Relaxed structures from a DFT study of Cl substituting for Al at the coincidence interface of Al-terminated θ-CuAl2(001) with two sheets of graphene

They can include metastable forms and reference structures, such as a clean host or a free molecule. Learned potentials proposed many of the starting structures, and made any amorphous part.

A periodic cell (Al59C80ClCu30), relaxed in r2SCAN+rVV10 with the first 58 atoms held:
170
Lattice="5.9905 5.9905 0 -11.981 5.9905 0 -0.4196 -0.4196 19.7198" pbc="T T T"
C -1.664 1.918 14.944
C -3.055 2.309 14.935
C 0.729 2.502 14.941
C -0.66 2.914 14.92
C -5.859 3.106 14.927
C -7.25 3.51 14.918
C -1.061 4.307 14.917
C -2.451 4.716 14.936
C -7.655 4.902 14.927
C -9.041 5.315 14.938
C -0.06 5.302 14.94
C -5.254 5.507 14.93
C 3.722 5.499 14.941
C 2.335 5.91 14.925
C -2.864 6.102 14.932
C -4.254 6.506 14.918
C -9.45 6.704 14.92
C -10.842 7.105 14.925
C 1.934 7.302 14.92
C -8.452 7.706 14.935
C 0.545 7.71 14.938
C -4.659 7.897 14.932
C -6.044 8.309 14.936
C -2.257 8.504 14.942
C -8.843 9.097 14.944
C -6.454 9.7 14.917
C -7.846 10.1 14.92
C -5.459 10.701 14.94
C -1.261 0.516 14.996
C 1.737 3.51 14.996
C -3.456 3.708 14.985
C -4.858 4.113 14.963
C 1.332 4.911 14.953
C -6.648 5.902 14.963
C -11.84 6.102 14.953
C -0.46 6.701 14.998
C -1.862 7.109 14.981
C -7.053 7.305 14.985
C -3.652 8.898 14.981
C -4.059 10.301 14.998
Cu -1.098 0.675 17.244
Cu 1.895 3.673 17.244
Cu -3.961 3.789 17.232
Cu -6.971 6.799 17.232
Cu -0.973 6.787 17.231
Cu -3.974 9.788 17.231
Al -3.086 1.701 18.49
Al -6.033 2.825 18.484
Al -0.11 2.755 18.494
Al -7.935 4.728 18.484
Al -1.942 4.727 18.487
Al 3.975 4.66 18.494
Al -10.982 5.792 18.486
Al -4.933 5.828 18.483
Al 1.022 5.769 18.486
Al -9.06 7.675 18.49
Al -3.03 7.73 18.478
Al -6.034 8.819 18.487
Al 1.43 2.117 1.108
Al -1.543 3.216 1.085
Al -5.634 5.131 1.072
Al 0.341 5.119 1.093
Al -8.632 6.234 1.081
Al -2.636 6.232 1.085
Al 3.325 6.209 1.099
Al -4.53 8.124 1.082
Al 1.455 8.126 1.093
Al -7.544 9.219 1.085
Al -1.532 9.226 1.089
Al -5.651 11.104 1.096
Cu -0.613 1.17 2.283
Cu -3.58 4.18 2.264
Cu 2.388 4.169 2.283
Cu -6.584 7.18 2.256
Cu -0.59 7.169 2.27
Cu -3.593 10.175 2.259
Al -7.551 5.148 3.428
Al -4.552 6.212 3.431
Al -2.628 8.134 3.433
Al -5.634 9.216 3.445
Al -2.624 2.144 3.457
Al -5.634 3.229 3.453
Al 0.363 3.2 3.482
Al -1.543 5.129 3.451
Al 4.419 5.136 3.486
Al -10.546 6.217 3.459
Al 1.435 6.201 3.456
Al -8.627 8.133 3.455
Cu -3.584 4.176 4.649
Cu -6.602 7.175 4.641
Cu -3.592 10.181 4.643
Cu -0.604 1.183 4.675
Cu 2.385 4.177 4.676
Cu -0.594 7.169 4.657
Al -5.649 5.132 5.748
Al -4.498 2.093 5.779
Al 1.459 2.112 5.818
Al -1.538 3.221 5.831
Al 0.35 5.121 5.839
Al -2.631 6.211 5.798
Al -4.532 8.111 5.755
Al -7.538 9.224 5.803
Al -1.548 9.236 5.756
Al -5.641 11.116 5.806
Al -8.602 6.184 5.884
Al 3.376 6.192 5.867
Cu -6.566 7.203 7.044
Cu -3.621 10.137 7.048
Cu -0.585 1.164 7.139
Cu -3.608 4.166 7.089
Cu 2.412 4.169 7.14
Cu -0.591 7.19 7.104
Al -5.753 3.344 7.852
Al -4.503 6.258 8.008
Al -2.706 8.067 8.003
Al -2.671 2.109 8.089
Al 0.318 3.256 8.088
Al 4.558 5.015 8.084
Al -1.536 5.11 8.084
Al -10.49 6.213 8.075
Al 1.484 6.264 8.088
Al -8.652 8.074 8.066
Al -5.563 9.143 8.146
Cl -6.972 4.667 9.056
C -0.591 2.987 11.649
C 0.412 3.99 11.65
C -1.19 0.591 11.655
C -2.583 0.995 11.657
C -0.187 1.594 11.654
C -2.988 2.388 11.663
C -4.382 2.793 11.698
C -1.984 3.391 11.653
C 1.805 3.586 11.658
C -4.787 4.186 11.743
C 2.808 4.589 11.653
C -2.39 4.784 11.655
C -3.783 5.189 11.692
C -8.976 5.382 11.726
C 0.008 5.383 11.651
C -10.369 5.787 11.678
C -1.385 5.788 11.652
C 2.405 5.982 11.654
C -7.973 6.385 11.737
C 1.011 6.387 11.657
C -4.186 6.581 11.694
C -5.58 6.984 11.713
C -10.775 7.181 11.667
C -1.79 7.182 11.685
C -3.182 7.584 11.69
C -8.378 7.778 11.688
C 0.606 7.781 11.693
C -9.772 8.183 11.671
C -0.787 8.186 11.727
C -5.983 8.378 11.674
C -7.375 8.783 11.671
C -3.584 8.978 11.701
C -4.979 9.382 11.668
C -7.78 10.175 11.655
C -5.383 10.775 11.665
C -6.776 11.179 11.655
C -7.18 3.585 11.796
C -8.572 3.989 11.752
C -6.176 4.588 11.814
C -6.58 5.982 11.778
Cu -1.042 0.73 19.612
Cu 1.952 3.731 19.611
Cu -3.996 3.767 19.595
Cu -6.996 6.764 19.589
Cu -1.004 6.761 19.598
Cu -3.998 9.757 19.595

A periodic cell (Al59C80ClCu30), relaxed in r2SCAN+rVV10 with the first 58 atoms held:
170
Lattice="5.9905 5.9905 0 -11.981 5.9905 0 -0.4196 -0.4196 19.7198" pbc="T T T"
C -1.664 1.918 14.944
C -3.055 2.309 14.935
C 0.729 2.502 14.941
C -0.66 2.914 14.92
C -5.859 3.106 14.927
C -7.25 3.51 14.918
C -1.061 4.307 14.917
C -2.451 4.716 14.936
C -7.655 4.902 14.927
C -9.041 5.315 14.938
C -0.06 5.302 14.94
C -5.254 5.507 14.93
C 3.722 5.499 14.941
C 2.335 5.91 14.925
C -2.864 6.102 14.932
C -4.254 6.506 14.918
C -9.45 6.704 14.92
C -10.842 7.105 14.925
C 1.934 7.302 14.92
C -8.452 7.706 14.935
C 0.545 7.71 14.938
C -4.659 7.897 14.932
C -6.044 8.309 14.936
C -2.257 8.504 14.942
C -8.843 9.097 14.944
C -6.454 9.7 14.917
C -7.846 10.1 14.92
C -5.459 10.701 14.94
C -1.261 0.516 14.996
C 1.737 3.51 14.996
C -3.456 3.708 14.985
C -4.858 4.113 14.963
C 1.332 4.911 14.953
C -6.648 5.902 14.963
C -11.84 6.102 14.953
C -0.46 6.701 14.998
C -1.862 7.109 14.981
C -7.053 7.305 14.985
C -3.652 8.898 14.981
C -4.059 10.301 14.998
Cu -1.098 0.675 17.244
Cu 1.895 3.673 17.244
Cu -3.961 3.789 17.232
Cu -6.971 6.799 17.232
Cu -0.973 6.787 17.231
Cu -3.974 9.788 17.231
Al -3.086 1.701 18.49
Al -6.033 2.825 18.484
Al -0.11 2.755 18.494
Al -7.935 4.728 18.484
Al -1.942 4.727 18.487
Al 3.975 4.66 18.494
Al -10.982 5.792 18.486
Al -4.933 5.828 18.483
Al 1.022 5.769 18.486
Al -9.06 7.675 18.49
Al -3.03 7.73 18.478
Al -6.034 8.819 18.487
Al 1.433 2.117 1.107
Al -1.541 3.216 1.083
Al -5.633 5.13 1.073
Al 0.342 5.12 1.095
Al -8.63 6.234 1.081
Al -2.632 6.234 1.086
Al 3.328 6.211 1.098
Al -4.527 8.125 1.081
Al 1.457 8.127 1.093
Al -7.543 9.22 1.084
Al -1.531 9.225 1.089
Al -5.65 11.103 1.096
Cu -0.609 1.17 2.282
Cu -3.576 4.182 2.262
Cu 2.39 4.171 2.281
Cu -6.581 7.18 2.255
Cu -0.586 7.172 2.274
Cu -3.59 10.175 2.259
Al -7.547 5.149 3.428
Al -4.545 6.215 3.429
Al -2.621 8.138 3.437
Al -5.628 9.215 3.445
Al -2.619 2.144 3.454
Al -5.629 3.23 3.455
Al 0.366 3.202 3.48
Al -1.536 5.135 3.453
Al 4.424 5.135 3.482
Al -10.539 6.218 3.458
Al 1.438 6.203 3.458
Al -8.622 8.136 3.453
Cu -3.573 4.178 4.642
Cu -6.597 7.175 4.638
Cu -3.587 10.183 4.644
Cu -0.596 1.182 4.673
Cu 2.39 4.18 4.673
Cu -0.589 7.174 4.667
Al -5.637 5.132 5.741
Al -4.487 2.093 5.775
Al 1.468 2.114 5.812
Al -1.526 3.222 5.824
Al 0.359 5.124 5.845
Al -2.626 6.213 5.806
Al -4.527 8.111 5.757
Al -7.533 9.23 5.796
Al -1.545 9.242 5.767
Al -5.631 11.115 5.809
Al -8.598 6.181 5.886
Al 3.385 6.194 5.864
Cu -6.568 7.21 7.033
Cu -0.575 1.16 7.135
Cu -3.598 4.167 7.077
Cu 2.417 4.177 7.136
Cu -0.593 7.186 7.122
Cu -3.614 10.136 7.056
Al -5.741 3.335 7.847
Al -4.528 6.236 8.022
Al -2.726 8.052 8.005
Al -2.65 2.124 8.09
Al 0.339 3.239 8.094
Al 4.564 5.014 8.082
Al -1.523 5.085 8.08
Al -10.471 6.223 8.071
Al 1.504 6.279 8.086
Al -8.642 8.092 8.066
Al -5.561 9.137 8.148
Cl -6.827 4.769 9.062
C -0.513 2.983 11.649
C 0.491 3.986 11.649
C 0.086 5.38 11.649
C -1.111 0.587 11.655
C -2.504 0.99 11.657
C -0.108 1.59 11.655
C -2.909 2.384 11.663
C -4.303 2.789 11.699
C -1.906 3.387 11.653
C 1.884 3.582 11.659
C -8.494 3.985 11.745
C -4.708 4.182 11.747
C 2.887 4.585 11.655
C -2.311 4.78 11.656
C -3.704 5.184 11.696
C -8.897 5.379 11.725
C -10.291 5.783 11.677
C -1.307 5.784 11.65
C 2.483 5.978 11.654
C -7.895 6.381 11.743
C 1.09 6.383 11.655
C -4.107 6.577 11.696
C -5.501 6.979 11.719
C -10.696 7.177 11.669
C -1.711 7.178 11.681
C -3.104 7.58 11.687
C -8.3 7.775 11.693
C 0.685 7.777 11.691
C -9.693 8.18 11.674
C -0.708 8.182 11.721
C -5.905 8.374 11.677
C -7.297 8.779 11.675
C -3.506 8.974 11.696
C -4.9 9.378 11.667
C -7.701 10.172 11.658
C -5.304 10.771 11.664
C -6.697 11.175 11.656
C -7.101 3.581 11.79
C -6.097 4.584 11.818
C -6.502 5.978 11.787
Cu -1.041 0.73 19.611
Cu 1.952 3.732 19.61
Cu -3.996 3.767 19.595
Cu -6.995 6.764 19.589
Cu -1.002 6.761 19.599
Cu -3.997 9.757 19.595

A periodic cell (Al59C80ClCu30), relaxed in r2SCAN+rVV10 with the first 58 atoms held:
170
Lattice="5.9905 5.9905 0 -11.981 5.9905 0 -0.4196 -0.4196 19.7198" pbc="T T T"
C -1.664 1.918 14.944
C -3.055 2.309 14.935
C 0.729 2.502 14.941
C -0.66 2.914 14.92
C -5.859 3.106 14.927
C -7.25 3.51 14.918
C -1.061 4.307 14.917
C -2.451 4.716 14.936
C -7.655 4.902 14.927
C -9.041 5.315 14.938
C -0.06 5.302 14.94
C -5.254 5.507 14.93
C 3.722 5.499 14.941
C 2.335 5.91 14.925
C -2.864 6.102 14.932
C -4.254 6.506 14.918
C -9.45 6.704 14.92
C -10.842 7.105 14.925
C 1.934 7.302 14.92
C -8.452 7.706 14.935
C 0.545 7.71 14.938
C -4.659 7.897 14.932
C -6.044 8.309 14.936
C -2.257 8.504 14.942
C -8.843 9.097 14.944
C -6.454 9.7 14.917
C -7.846 10.1 14.92
C -5.459 10.701 14.94
C -1.261 0.516 14.996
C 1.737 3.51 14.996
C -3.456 3.708 14.985
C -4.858 4.113 14.963
C 1.332 4.911 14.953
C -6.648 5.902 14.963
C -11.84 6.102 14.953
C -0.46 6.701 14.998
C -1.862 7.109 14.981
C -7.053 7.305 14.985
C -3.652 8.898 14.981
C -4.059 10.301 14.998
Cu -1.098 0.675 17.244
Cu 1.895 3.673 17.244
Cu -3.961 3.789 17.232
Cu -6.971 6.799 17.232
Cu -0.973 6.787 17.231
Cu -3.974 9.788 17.231
Al -3.086 1.701 18.49
Al -6.033 2.825 18.484
Al -0.11 2.755 18.494
Al -7.935 4.728 18.484
Al -1.942 4.727 18.487
Al 3.975 4.66 18.494
Al -10.982 5.792 18.486
Al -4.933 5.828 18.483
Al 1.022 5.769 18.486
Al -9.06 7.675 18.49
Al -3.03 7.73 18.478
Al -6.034 8.819 18.487
Al 1.439 2.107 1.095
Al -1.549 3.214 1.088
Al -5.633 5.129 1.073
Al 0.341 5.112 1.093
Al -8.632 6.231 1.086
Al -2.638 6.235 1.08
Al 3.329 6.208 1.096
Al -4.525 8.126 1.085
Al 1.464 8.121 1.082
Al -7.544 9.212 1.087
Al -1.535 9.221 1.095
Al -5.642 11.102 1.098
Cu -0.604 1.169 2.285
Cu -3.59 4.182 2.258
Cu 2.395 4.164 2.272
Cu -6.578 7.176 2.256
Cu -0.584 7.166 2.263
Cu -3.586 10.171 2.276
Al -5.629 3.221 3.438
Al -1.544 5.124 3.437
Al -4.539 6.217 3.436
Al 1.447 6.209 3.449
Al -2.621 8.135 3.449
Al -5.613 9.213 3.447
Al -2.628 2.143 3.453
Al 0.377 3.195 3.463
Al 4.434 5.137 3.463
Al -7.552 5.152 3.45
Al -10.549 6.202 3.459
Al -8.634 8.114 3.459
Cu -3.588 4.172 4.634
Cu -6.572 7.167 4.637
Cu -0.593 7.164 4.64
Cu -0.6 1.174 4.684
Cu 2.396 4.18 4.659
Cu -3.584 10.162 4.675
Al -7.457 9.281 5.724
Al -4.543 2.137 5.794
Al 1.449 2.126 5.816
Al -1.551 3.255 5.796
Al -5.613 5.113 5.777
Al 0.347 5.144 5.803
Al -8.63 6.224 5.798
Al -2.628 6.209 5.795
Al 3.33 6.226 5.822
Al -4.525 8.095 5.794
Al -1.501 9.203 5.794
Al -5.548 11.199 5.952
Cu -0.643 1.226 7.101
Cu -3.563 4.176 7.073
Cu 2.386 4.175 7.105
Cu -6.582 7.153 7.072
Cu -0.595 7.194 7.087
Cu -3.528 10.12 7.087
Al -8.647 8.097 7.886
Al 0.209 3.376 8.014
Al -7.362 4.985 7.992
Al -2.682 2.105 8.086
Al -5.517 3.159 8.135
Al 4.494 5.068 8.053
Al -1.608 5.229 8.139
Al -4.534 6.202 8.075
Al 1.45 6.247 8.088
Al -2.691 8.067 8.068
Al -5.638 9.208 8.062
Cl -9.87 6.787 9.077
C -4.404 2.748 11.65
C -2.412 4.739 11.65
C 0.583 7.735 11.649
C -1.212 0.546 11.703
C -2.604 0.949 11.668
C -0.208 1.549 11.742
C -3.01 2.342 11.655
C -0.613 2.941 11.7
C -2.006 3.346 11.663
C -7.204 3.543 11.692
C 1.783 3.539 11.728
C -8.597 3.947 11.717
C 0.39 3.945 11.698
C -4.809 4.141 11.664
C -6.202 4.545 11.691
C 2.786 4.544 11.688
C -3.805 5.144 11.655
C -0.014 5.338 11.664
C -1.408 5.743 11.65
C -6.607 5.938 11.706
C 2.383 5.936 11.661
C 0.989 6.341 11.65
C -4.209 6.537 11.664
C -5.602 6.941 11.678
C -1.813 7.137 11.661
C -3.206 7.541 11.671
C -0.81 8.14 11.664
C -6.006 8.334 11.681
C -7.4 8.737 11.705
C -3.61 8.933 11.693
C -5.002 9.338 11.69
C -7.803 10.131 11.692
C -5.405 10.732 11.729
C -6.799 11.134 11.702
C -9.002 5.338 11.77
C -10.395 5.742 11.794
C -7.999 6.341 11.755
C -10.8 7.137 11.81
C -8.403 7.735 11.762
C -9.796 8.14 11.793
Cu -1.04 0.73 19.61
Cu 1.951 3.73 19.606
Cu -3.999 3.769 19.593
Cu -6.994 6.764 19.59
Cu -1.001 6.761 19.598
Cu -3.997 9.757 19.6

A periodic cell (Al59C80ClCu30), relaxed in r2SCAN+rVV10 with the first 58 atoms held:
170
Lattice="5.9905 5.9905 0 -11.981 5.9905 0 -0.4196 -0.4196 19.7198" pbc="T T T"
C -1.664 1.918 14.944
C -3.055 2.309 14.935
C 0.729 2.502 14.941
C -0.66 2.914 14.92
C -5.859 3.106 14.927
C -7.25 3.51 14.918
C -1.061 4.307 14.917
C -2.451 4.716 14.936
C -7.655 4.902 14.927
C -9.041 5.315 14.938
C -0.06 5.302 14.94
C -5.254 5.507 14.93
C 3.722 5.499 14.941
C 2.335 5.91 14.925
C -2.864 6.102 14.932
C -4.254 6.506 14.918
C -9.45 6.704 14.92
C -10.842 7.105 14.925
C 1.934 7.302 14.92
C -8.452 7.706 14.935
C 0.545 7.71 14.938
C -4.659 7.897 14.932
C -6.044 8.309 14.936
C -2.257 8.504 14.942
C -8.843 9.097 14.944
C -6.454 9.7 14.917
C -7.846 10.1 14.92
C -5.459 10.701 14.94
C -1.261 0.516 14.996
C 1.737 3.51 14.996
C -3.456 3.708 14.985
C -4.858 4.113 14.963
C 1.332 4.911 14.953
C -6.648 5.902 14.963
C -11.84 6.102 14.953
C -0.46 6.701 14.998
C -1.862 7.109 14.981
C -7.053 7.305 14.985
C -3.652 8.898 14.981
C -4.059 10.301 14.998
Cu -1.098 0.675 17.244
Cu 1.895 3.673 17.244
Cu -3.961 3.789 17.232
Cu -6.971 6.799 17.232
Cu -0.973 6.787 17.231
Cu -3.974 9.788 17.231
Al -3.086 1.701 18.49
Al -6.033 2.825 18.484
Al -0.11 2.755 18.494
Al -7.935 4.728 18.484
Al -1.942 4.727 18.487
Al 3.975 4.66 18.494
Al -10.982 5.792 18.486
Al -4.933 5.828 18.483
Al 1.022 5.769 18.486
Al -9.06 7.675 18.49
Al -3.03 7.73 18.478
Al -6.034 8.819 18.487
Al 1.432 2.11 1.095
Al -1.549 3.22 1.082
Al -5.632 5.13 1.072
Al 0.335 5.122 1.094
Al -8.633 6.232 1.08
Al -2.635 6.225 1.095
Al 3.329 6.206 1.101
Al -4.53 8.122 1.083
Al 1.46 8.122 1.088
Al -7.542 9.219 1.082
Al -1.528 9.23 1.093
Al -5.648 11.107 1.091
Cu -0.613 1.178 2.278
Cu -3.591 4.177 2.268
Cu 2.378 4.166 2.276
Cu -6.586 7.173 2.254
Cu -0.591 7.177 2.272
Cu -3.588 10.172 2.258
Al -7.544 5.138 3.445
Al -10.553 6.213 3.44
Al -4.552 6.213 3.442
Al -8.628 8.132 3.439
Al -2.636 8.131 3.448
Al -5.626 9.206 3.427
Al -2.638 2.149 3.452
Al -5.626 3.219 3.466
Al 0.342 3.219 3.461
Al -1.563 5.147 3.467
Al 4.429 5.124 3.467
Al 1.423 6.206 3.455
Cu -6.577 7.176 4.638
Cu -3.596 10.155 4.642
Cu -0.611 1.188 4.668
Cu -3.591 4.178 4.655
Cu 2.379 4.178 4.663
Cu -0.6 7.173 4.658
Al 1.422 2.15 5.822
Al -4.578 2.162 5.845
Al -1.558 3.244 5.832
Al -5.648 5.124 5.788
Al 0.329 5.143 5.831
Al -8.653 6.239 5.755
Al -2.667 6.246 5.792
Al 3.294 6.263 5.79
Al -7.535 9.216 5.759
Al -1.548 9.222 5.797
Al -5.641 11.103 5.763
Al -4.583 8.164 5.884
Cu -6.618 7.146 7.042
Cu -3.566 10.195 7.048
Cu -0.614 1.18 7.12
Cu -3.618 4.19 7.108
Cu 2.394 4.195 7.112
Cu -0.618 7.201 7.113
Al 4.554 5.012 7.852
Al -10.477 6.268 8.014
Al -8.683 8.081 8.013
Al -2.7 2.111 8.085
Al -5.738 3.327 8.073
Al 0.274 3.306 8.07
Al -7.601 5.191 8.129
Al -1.581 5.163 8.106
Al -4.539 6.257 8.054
Al 1.453 6.266 8.089
Al -2.696 8.114 8.055
Cl -6.191 9.724 9.075
C -4.356 2.809 11.646
C -1.958 3.408 11.647
C -2.364 4.801 11.645
C 0.034 5.4 11.649
C -1.359 5.805 11.646
C 1.037 6.403 11.649
C 0.632 7.797 11.646
C -1.164 0.606 11.713
C -2.557 1.01 11.682
C -0.161 1.611 11.682
C -2.962 2.404 11.652
C -0.565 3.003 11.656
C -7.156 3.604 11.674
C 1.831 3.603 11.682
C -8.548 4.007 11.696
C 0.438 4.007 11.657
C -4.76 4.203 11.659
C -6.153 4.607 11.674
C 2.836 4.606 11.707
C -3.757 5.206 11.662
C -8.952 5.4 11.693
C -10.347 5.803 11.715
C -6.556 6 11.693
C 2.431 5.998 11.679
C -7.949 6.403 11.69
C -4.16 6.599 11.697
C -5.553 7.004 11.722
C -10.75 7.198 11.688
C -1.765 7.198 11.667
C -3.157 7.602 11.702
C -8.352 7.798 11.711
C -9.747 8.201 11.687
C -0.761 8.201 11.66
C -3.562 8.995 11.731
C -5.956 8.395 11.781
C -7.35 8.799 11.769
C -4.953 9.398 11.788
C -7.755 10.193 11.767
C -5.357 10.792 11.78
C -6.751 11.196 11.774
Cu -1.043 0.734 19.607
Cu 1.948 3.73 19.609
Cu -4 3.766 19.595
Cu -6.995 6.764 19.588
Cu -1.005 6.765 19.601
Cu -3.998 9.755 19.595

A periodic cell (Al59C80ClCu30), relaxed in r2SCAN+rVV10 with the first 58 atoms held:
170
Lattice="5.9905 5.9905 0 -11.981 5.9905 0 -0.4196 -0.4196 19.7198" pbc="T T T"
C -1.664 1.918 14.944
C -3.055 2.309 14.935
C 0.729 2.502 14.941
C -0.66 2.914 14.92
C -5.859 3.106 14.927
C -7.25 3.51 14.918
C -1.061 4.307 14.917
C -2.451 4.716 14.936
C -7.655 4.902 14.927
C -9.041 5.315 14.938
C -0.06 5.302 14.94
C -5.254 5.507 14.93
C 3.722 5.499 14.941
C 2.335 5.91 14.925
C -2.864 6.102 14.932
C -4.254 6.506 14.918
C -9.45 6.704 14.92
C -10.842 7.105 14.925
C 1.934 7.302 14.92
C -8.452 7.706 14.935
C 0.545 7.71 14.938
C -4.659 7.897 14.932
C -6.044 8.309 14.936
C -2.257 8.504 14.942
C -8.843 9.097 14.944
C -6.454 9.7 14.917
C -7.846 10.1 14.92
C -5.459 10.701 14.94
C -1.261 0.516 14.996
C 1.737 3.51 14.996
C -3.456 3.708 14.985
C -4.858 4.113 14.963
C 1.332 4.911 14.953
C -6.648 5.902 14.963
C -11.84 6.102 14.953
C -0.46 6.701 14.998
C -1.862 7.109 14.981
C -7.053 7.305 14.985
C -3.652 8.898 14.981
C -4.059 10.301 14.998
Cu -1.098 0.675 17.244
Cu 1.895 3.673 17.244
Cu -3.961 3.789 17.232
Cu -6.971 6.799 17.232
Cu -0.973 6.787 17.231
Cu -3.974 9.788 17.231
Al -3.086 1.701 18.49
Al -6.033 2.825 18.484
Al -0.11 2.755 18.494
Al -7.935 4.728 18.484
Al -1.942 4.727 18.487
Al 3.975 4.66 18.494
Al -10.982 5.792 18.486
Al -4.933 5.828 18.483
Al 1.022 5.769 18.486
Al -9.06 7.675 18.49
Al -3.03 7.73 18.478
Al -6.034 8.819 18.487
Al 1.437 2.104 1.092
Al -1.544 3.22 1.083
Al -5.635 5.134 1.072
Al 0.338 5.122 1.091
Al -8.625 6.223 1.093
Al -2.635 6.228 1.091
Al 3.325 6.209 1.09
Al -4.528 8.121 1.087
Al 1.456 8.123 1.086
Al -7.537 9.216 1.085
Al -1.534 9.23 1.089
Al -5.645 11.1 1.093
Cu -0.611 1.167 2.267
Cu -3.596 4.181 2.263
Cu 2.39 4.162 2.267
Cu -6.582 7.176 2.266
Cu -0.594 7.18 2.268
Cu -3.591 10.168 2.271
Al -2.635 2.143 3.442
Al -5.636 3.227 3.448
Al 0.36 3.2 3.441
Al -4.564 6.209 3.444
Al 1.434 6.209 3.441
Al -2.631 8.142 3.444
Al -7.553 5.146 3.464
Al -1.546 5.127 3.455
Al 4.427 5.128 3.456
Al -10.547 6.209 3.453
Al -8.628 8.124 3.453
Al -5.626 9.208 3.466
Cu -3.6 4.18 4.649
Cu -0.588 1.175 4.654
Cu 2.39 4.16 4.652
Cu -6.589 7.168 4.652
Cu -0.605 7.182 4.654
Cu -3.588 10.165 4.659
Al -4.559 2.145 5.802
Al -1.537 3.221 5.767
Al -5.656 5.133 5.814
Al 0.347 5.115 5.767
Al -8.66 6.248 5.793
Al 3.331 6.232 5.772
Al -2.694 6.265 5.768
Al -4.578 8.151 5.837
Al -7.535 9.216 5.798
Al -1.553 9.232 5.827
Al -5.642 11.108 5.806
Al 1.399 2.175 5.902
Cu -0.629 1.146 7.065
Cu -3.593 4.189 7.091
Cu 2.428 4.207 7.06
Cu -6.607 7.189 7.103
Cu -0.617 7.168 7.098
Cu -3.61 10.179 7.113
Al -1.466 5.037 7.857
Al -2.705 2.089 8.014
Al 1.488 6.275 8.017
Al -5.688 3.277 8.064
Al -7.543 5.138 8.086
Al 4.418 5.141 8.121
Al -4.541 6.248 8.075
Al -10.512 6.265 8.065
Al -8.666 8.123 8.069
Al -2.706 8.083 8.064
Al -5.702 9.273 8.094
Cl -0.194 3.788 9.071
C -5.985 8.348 11.644
C -4.981 9.352 11.643
C -1.192 0.562 11.7
C -2.585 0.964 11.696
C -0.189 1.566 11.745
C -2.987 2.358 11.701
C -4.382 2.762 11.671
C -7.182 3.556 11.662
C -8.575 3.96 11.653
C -4.786 4.155 11.671
C -6.179 4.559 11.663
C 2.805 4.559 11.707
C -2.389 4.753 11.727
C -3.782 5.157 11.683
C -8.98 5.353 11.652
C -10.373 5.759 11.664
C -1.385 5.756 11.736
C -6.583 5.952 11.655
C 2.403 5.952 11.699
C -7.977 6.356 11.653
C 1.009 6.354 11.711
C -4.186 6.55 11.669
C -5.58 6.955 11.652
C -1.79 7.149 11.693
C -10.778 7.152 11.71
C -3.183 7.554 11.674
C 0.605 7.749 11.676
C -8.382 7.75 11.67
C -9.775 8.155 11.717
C -0.787 8.153 11.675
C -7.378 8.753 11.659
C -3.587 8.947 11.655
C -7.783 10.146 11.671
C -5.386 10.745 11.656
C -6.779 11.15 11.668
C -0.592 2.956 11.813
C -1.984 3.36 11.757
C 1.801 3.557 11.762
C 0.412 3.96 11.829
C 0.008 5.352 11.778
Cu -1.041 0.732 19.603
Cu 1.95 3.729 19.605
Cu -4 3.766 19.594
Cu -6.994 6.765 19.596
Cu -1.006 6.765 19.597
Cu -3.999 9.754 19.599
